Relaxed structures from a DFT study of these cases:
- Cl in place of one Si atom in the top plane of the Si-terminated C49-TiSi2(021) surface; axes a < c < b
- Cl in place of one Si atom 0.3 Å below the Si-terminated C49-TiSi2(021) surface; axes a < c < b
- Cl in place of one Si atom 5.1 Å below the Si-terminated C49-TiSi2(021) surface; axes a < c < b
- Cl in place of one Si atom 5.4 Å below the Si-terminated C49-TiSi2(021) surface; axes a < c < b

They can include metastable forms, forms that only their symmetry keeps from distorting, and reference structures, such as a clean host or a free molecule. Many lattices were held, and may come from another functional. Learned potentials proposed many of the starting structures, and made any amorphous part.

A slab (1 Cl, 47 Si and 24 Ti atoms), relaxed in rev-vdW-DF2 with the first 24 atoms held:
72
Lattice="9.3262 0 0 -3.2944 8.7249 0 0 0 25.3" pbc="T T F"
Si 5.663 0.383 5.5
Si 7.674 3.291 5.5
Si 0.358 6.2 5.5
Si 3.088 2.163 5.871
Si 5.099 5.072 5.871
Si -2.217 7.98 5.871
Ti 8.273 0.728 6.526
Ti 0.958 3.636 6.526
Ti 2.968 6.545 6.526
Ti 5.544 2.615 6.798
Ti -1.771 5.523 6.798
Ti 0.239 8.431 6.798
Si 1.403 1.179 7.454
Si 3.414 4.087 7.454
Si 5.425 6.996 7.454
Si 6.144 0.051 7.824
Si 8.154 2.959 7.824
Si 0.839 5.868 7.824
Si 4.296 1.328 8.66
Si 6.307 4.237 8.66
Si -1.009 7.145 8.66
Si 9.037 0.2 9.031
Si 1.721 3.109 9.031
Si 3.732 6.017 9.031
Ti 6.914 1.667 9.703
Ti -0.401 4.577 9.703
Ti 1.61 7.483 9.701
Ti 2.172 0.647 10.012
Ti 4.188 3.554 10.003
Ti 6.197 6.46 10.003
Si 0.045 2.118 10.636
Si 2.06 5.026 10.635
Si 4.068 7.93 10.635
Si 4.775 0.998 10.987
Si 6.787 3.905 10.986
Si -0.53 6.814 10.987
Si 2.947 2.27 11.863
Si 4.958 5.169 11.856
Si -2.367 8.075 11.863
Si 7.669 1.142 12.226
Si 0.357 4.056 12.226
Si 2.37 6.958 12.234
Ti 0.243 8.429 12.835
Ti 5.55 2.607 12.85
Ti -1.762 5.52 12.85
Ti 0.802 1.594 13.146
Ti 2.835 4.512 13.148
Ti 4.823 7.387 13.148
Si 6.002 0.144 13.826
Si 8.001 3.065 13.819
Si 0.702 5.967 13.826
Si 3.476 1.883 14.188
Si 5.484 4.806 14.186
Si -1.818 7.716 14.187
Si 8.917 0.253 14.99
Si 1.629 3.201 14.99
Si 3.718 6.027 15.178
Si 0.952 7.939 15.417
Si 6.303 2.087 15.483
Si -1.01 5 15.483
Ti 2.101 0.696 15.978
Ti 4.168 3.538 15.962
Ti 6.205 6.485 15.962
Ti -0.504 2.498 16.278
Ti 1.483 5.503 16.342
Ti 3.417 8.302 16.342
Si 4.638 1.104 16.964
Si 6.68 3.978 16.987
Si -0.678 6.904 16.964
Si 9.116 0.054 17.304
Si 1.885 3.086 17.303
Cl 2.613 6.79 18.142

A slab (1 Cl, 47 Si and 24 Ti atoms), relaxed in rev-vdW-DF2 with the first 24 atoms held:
72
Lattice="9.3262 0 0 -3.2944 8.7249 0 0 0 25.3" pbc="T T F"
Si 5.663 0.383 5.5
Si 7.674 3.291 5.5
Si 0.358 6.2 5.5
Si 3.088 2.163 5.871
Si 5.099 5.072 5.871
Si -2.217 7.98 5.871
Ti 8.273 0.728 6.526
Ti 0.958 3.636 6.526
Ti 2.968 6.545 6.526
Ti 5.544 2.615 6.798
Ti -1.771 5.523 6.798
Ti 0.239 8.431 6.798
Si 1.403 1.179 7.454
Si 3.414 4.087 7.454
Si 5.425 6.996 7.454
Si 6.144 0.051 7.824
Si 8.154 2.959 7.824
Si 0.839 5.868 7.824
Si 4.296 1.328 8.66
Si 6.307 4.237 8.66
Si -1.009 7.145 8.66
Si 9.037 0.2 9.031
Si 1.721 3.109 9.031
Si 3.732 6.017 9.031
Ti 6.913 1.671 9.698
Ti -0.405 4.578 9.699
Ti 1.606 7.484 9.698
Ti 2.175 0.649 10.009
Ti 4.183 3.553 10.009
Ti 6.193 6.464 10.001
Si 0.049 2.121 10.638
Si 2.055 5.022 10.638
Si 4.063 7.937 10.632
Si 4.781 0.993 10.985
Si 6.79 3.904 10.986
Si -0.527 6.81 10.986
Si 2.969 2.246 11.897
Si 4.964 5.17 11.863
Si -2.356 8.071 11.863
Si 7.663 1.149 12.219
Si 0.354 4.054 12.229
Si 2.359 6.967 12.219
Ti 5.552 2.609 12.84
Ti -1.763 5.518 12.84
Ti 0.247 8.426 12.84
Ti 0.806 1.582 13.139
Ti 2.826 4.504 13.139
Ti 4.822 7.412 13.124
Si 7.983 3.058 13.836
Si 0.686 5.994 13.836
Si 5.985 0.161 13.851
Si 5.497 4.82 14.192
Si -1.841 7.697 14.192
Si 3.537 1.853 14.269
Si 8.894 0.255 14.998
Si 1.646 3.161 14.989
Si 3.631 6.131 14.998
Si 6.26 2.105 15.446
Si 0.968 7.942 15.446
Si -1.036 5.015 15.486
Ti 2.076 0.651 15.972
Ti 4.146 3.644 15.972
Ti 6.126 6.511 16.005
Ti -0.491 2.531 16.266
Ti 1.479 5.383 16.266
Ti 3.415 8.385 16.46
Si 6.694 3.937 17.02
Si -0.592 6.889 17.019
Si 9.164 0.131 17.311
Si 1.936 2.961 17.315
Si 3.842 5.922 17.311
Cl 5.75 0.327 18.396

A slab (1 Cl, 47 Si and 24 Ti atoms), relaxed in rev-vdW-DF2 with the first 24 atoms held:
72
Lattice="9.3262 0 0 -3.2944 8.7249 0 0 0 25.3" pbc="T T F"
Si 5.663 0.383 5.5
Si 7.674 3.291 5.5
Si 0.358 6.2 5.5
Si 3.088 2.163 5.871
Si 5.099 5.072 5.871
Si -2.217 7.98 5.871
Ti 8.273 0.728 6.526
Ti 0.958 3.636 6.526
Ti 2.968 6.545 6.526
Ti 5.544 2.615 6.798
Ti -1.771 5.523 6.798
Ti 0.239 8.431 6.798
Si 1.403 1.179 7.454
Si 3.414 4.087 7.454
Si 5.425 6.996 7.454
Si 6.144 0.051 7.824
Si 8.154 2.959 7.824
Si 0.839 5.868 7.824
Si 4.296 1.328 8.66
Si 6.307 4.237 8.66
Si -1.009 7.145 8.66
Si 9.037 0.2 9.031
Si 1.721 3.109 9.031
Si 3.732 6.017 9.031
Ti 6.914 1.669 9.701
Ti -0.404 4.577 9.7
Ti 1.607 7.483 9.701
Ti 2.175 0.648 10.007
Ti 4.184 3.553 10.007
Ti 6.194 6.464 10.009
Si 0.05 2.121 10.634
Si 2.054 5.021 10.634
Si 4.066 7.935 10.629
Si 4.778 0.995 10.982
Si 6.788 3.903 10.986
Si -0.527 6.812 10.986
Si 2.965 2.249 11.889
Si 4.963 5.16 11.871
Si -2.348 8.076 11.872
Si 7.67 1.149 12.216
Si 0.352 4.055 12.233
Si 2.361 6.961 12.216
Ti 5.544 2.609 12.84
Ti -1.764 5.517 12.849
Ti 0.244 8.433 12.84
Ti 0.816 1.59 13.138
Ti 2.822 4.491 13.138
Ti 4.825 7.41 13.126
Si 5.983 0.162 13.81
Si 7.975 3.051 13.829
Si 0.689 6.003 13.829
Si 5.515 4.785 14.208
Si -1.802 7.692 14.208
Si 3.508 1.873 14.256
Si 8.944 0.258 14.973
Si 1.631 3.171 15.012
Si 3.645 6.083 14.973
Si 6.227 2.068 15.485
Si -1.036 5.014 15.465
Si 0.991 7.986 15.486
Ti 2.068 0.671 16.015
Ti 4.124 3.645 16.015
Ti 6.149 6.495 15.995
Ti -0.578 2.495 16.25
Ti 1.482 5.476 16.249
Ti 3.533 8.303 16.204
Si 6.694 3.963 17.004
Si -0.616 6.879 17.004
Si 9.137 0.116 17.304
Si 3.846 5.953 17.304
Si 1.642 3.163 17.352
Cl 3.462 1.906 17.963

A slab (1 Cl, 47 Si and 24 Ti atoms), relaxed in rev-vdW-DF2 with the first 24 atoms held:
72
Lattice="9.3262 0 0 -3.2944 8.7249 0 0 0 25.3" pbc="T T F"
Si 5.663 0.383 5.5
Si 7.674 3.291 5.5
Si 0.358 6.2 5.5
Si 3.088 2.163 5.871
Si 5.099 5.072 5.871
Si -2.217 7.98 5.871
Ti 8.273 0.728 6.526
Ti 0.958 3.636 6.526
Ti 2.968 6.545 6.526
Ti 5.544 2.615 6.798
Ti -1.771 5.523 6.798
Ti 0.239 8.431 6.798
Si 1.403 1.179 7.454
Si 3.414 4.087 7.454
Si 5.425 6.996 7.454
Si 6.144 0.051 7.824
Si 8.154 2.959 7.824
Si 0.839 5.868 7.824
Si 4.296 1.328 8.66
Si 6.307 4.237 8.66
Si -1.009 7.145 8.66
Si 9.037 0.2 9.031
Si 1.721 3.109 9.031
Si 3.732 6.017 9.031
Ti 6.926 1.66 9.719
Ti -0.407 4.587 9.704
Ti 1.597 7.486 9.704
Ti 2.181 0.643 10.018
Ti 4.174 3.562 10.015
Ti 6.201 6.458 10.018
Si 0.13 2.172 10.555
Si 2.049 5.03 10.647
Si 4.046 7.836 10.555
Si 4.743 1.008 10.989
Si 6.764 3.931 10.989
Si -0.532 6.815 10.995
Si 2.94 2.27 11.899
Si 4.946 5.173 11.899
Si -2.338 8.064 11.91
Si 0.324 4.053 12.233
Si 2.355 6.99 12.232
Cl 7.669 1.146 12.325
Ti 5.555 2.607 12.88
Ti -1.788 5.547 12.865
Ti 0.211 8.438 12.865
Ti 0.771 1.612 13.154
Ti 2.791 4.518 13.154
Ti 4.796 7.434 13.154
Si 0.678 5.979 13.856
Si 5.825 0.073 13.967
Si 8.021 3.25 13.968
Si 3.48 1.897 14.236
Si 5.486 4.799 14.236
Si -1.8 7.692 14.268
Si 1.613 3.185 15.011
Si 3.622 6.091 15.011
Si 8.96 0.253 15.062
Si 6.284 2.103 15.467
Si -1.053 5.079 15.585
Si 0.908 7.917 15.585
Ti 2.088 0.713 16.044
Ti 4.119 3.6 16.027
Ti 6.102 6.519 16.043
Ti -0.547 2.524 16.301
Ti 1.463 5.436 16.297
Ti 3.477 8.346 16.301
Si 4.681 1.119 17.07
Si 6.639 3.951 17.07
Si -0.668 6.91 17.161
Si 1.827 3.042 17.336
Si 3.832 5.941 17.336
Si 9.144 0.126 17.38

A slab (1 Cl, 47 Si and 24 Ti atoms), relaxed in rev-vdW-DF2 with the first 24 atoms held:
72
Lattice="9.3262 0 0 -3.2944 8.7249 0 0 0 25.3" pbc="T T F"
Si 5.663 0.383 5.5
Si 7.674 3.291 5.5
Si 0.358 6.2 5.5
Si 3.088 2.163 5.871
Si 5.099 5.072 5.871
Si -2.217 7.98 5.871
Ti 8.273 0.728 6.526
Ti 0.958 3.636 6.526
Ti 2.968 6.545 6.526
Ti 5.544 2.615 6.798
Ti -1.771 5.523 6.798
Ti 0.239 8.431 6.798
Si 1.403 1.179 7.454
Si 3.414 4.087 7.454
Si 5.425 6.996 7.454
Si 6.144 0.051 7.824
Si 8.154 2.959 7.824
Si 0.839 5.868 7.824
Si 4.296 1.328 8.66
Si 6.307 4.237 8.66
Si -1.009 7.145 8.66
Si 9.037 0.2 9.031
Si 1.721 3.109 9.031
Si 3.732 6.017 9.031
Ti 6.888 1.686 9.685
Ti -0.393 4.551 9.68
Ti 1.635 7.485 9.679
Ti 2.148 0.642 10.015
Ti 4.191 3.55 10.01
Ti 6.19 6.489 10.015
Si 0.018 2.133 10.609
Si 2.07 5.017 10.634
Si 4.042 7.955 10.609
Si 4.774 0.986 10.99
Si 6.795 3.911 10.99
Si -0.32 6.669 11.013
Si 2.954 2.234 11.88
Si 4.985 5.172 11.88
Cl -2.395 8.102 11.953
Si 7.636 1.168 12.207
Si 0.361 4.042 12.223
Si 2.378 6.959 12.223
Ti 5.548 2.612 12.84
Ti -1.717 5.524 12.866
Ti 0.258 8.38 12.866
Ti 0.775 1.602 13.117
Ti 2.846 4.48 13.135
Ti 4.807 7.435 13.117
Si 6.006 0.15 13.815
Si 8.013 3.053 13.815
Si 0.753 5.927 13.831
Si 3.516 1.863 14.221
Si 5.531 4.778 14.22
Si -1.474 7.467 14.572
Si 9.099 0.158 14.995
Si 1.659 3.147 14.994
Si 3.674 6.062 14.994
Si 6.309 2.086 15.482
Si -0.993 4.957 15.513
Si 1.044 7.903 15.514
Ti 4.151 3.578 16.008
Ti 2.175 0.711 16.073
Ti 6.135 6.44 16.073
Ti -0.506 2.475 16.242
Ti 3.538 8.324 16.242
Ti 1.512 5.402 16.255
Si 4.727 1.038 17.056
Si 6.731 3.937 17.055
Si -0.616 6.873 17.058
Si 9.166 0.111 17.33
Si 1.857 3.03 17.324
Si 3.853 5.918 17.324
